Relaxed structures: F-43m InSb(110) on P42/mnm TiO2(110)

2 cells of InSb(110) on 3 of TiO2(110), with [001] along [1-10]; the film is strained by −0.6% and −3.9% in the plane and +1.5% along its normal. The learned potential PET-MAD placed the film on the substrate, for up to three pairs of terminations. DFT then relaxed up to 6 Å on each side of the interface, with the rest of the substrate held and the rest of the film rigid, and the same atoms of each slab alone.

The strained slab of F-43m InSb(110) alone (20 In and 20 Sb atoms), relaxed in r2SCAN+rVV10:
40
Lattice="0 6.4877 0 -8.8722 0 0 0 0 35.84" pbc="T T F"
Sb -4.467 6.213 7.08
Sb -0.031 6.213 7.079
In -6.686 4.784 7.942
In -2.249 4.784 7.942
In -4.464 0.979 9.633
In -0.028 0.979 9.633
Sb -6.682 2.687 9.77
Sb -2.246 2.687 9.77
In -6.683 4.307 12.064
In -2.247 4.307 12.064
Sb -4.465 5.991 12.064
Sb -0.029 5.991 12.064
In -4.465 1.063 14.406
In -0.029 1.063 14.406
Sb -6.683 2.747 14.406
Sb -2.247 2.747 14.406
In -6.683 4.307 16.748
In -2.247 4.307 16.748
Sb -4.465 5.991 16.748
Sb -0.029 5.991 16.748
In -4.465 1.063 19.09
In -0.029 1.063 19.09
Sb -6.683 2.747 19.091
Sb -2.247 2.747 19.091
In -6.683 4.307 21.433
In -2.247 4.307 21.433
Sb -4.465 5.991 21.433
Sb -0.029 5.991 21.433
In -4.465 1.063 23.775
In -0.029 1.063 23.775
Sb -6.683 2.747 23.775
Sb -2.247 2.747 23.775
Sb -4.459 5.939 26.071
Sb -0.023 5.939 26.071
In -6.677 4.239 26.188
In -2.241 4.239 26.188
In -4.471 1.544 27.893
In -0.035 1.544 27.893
Sb -6.686 2.968 28.741
Sb -2.25 2.968 28.741
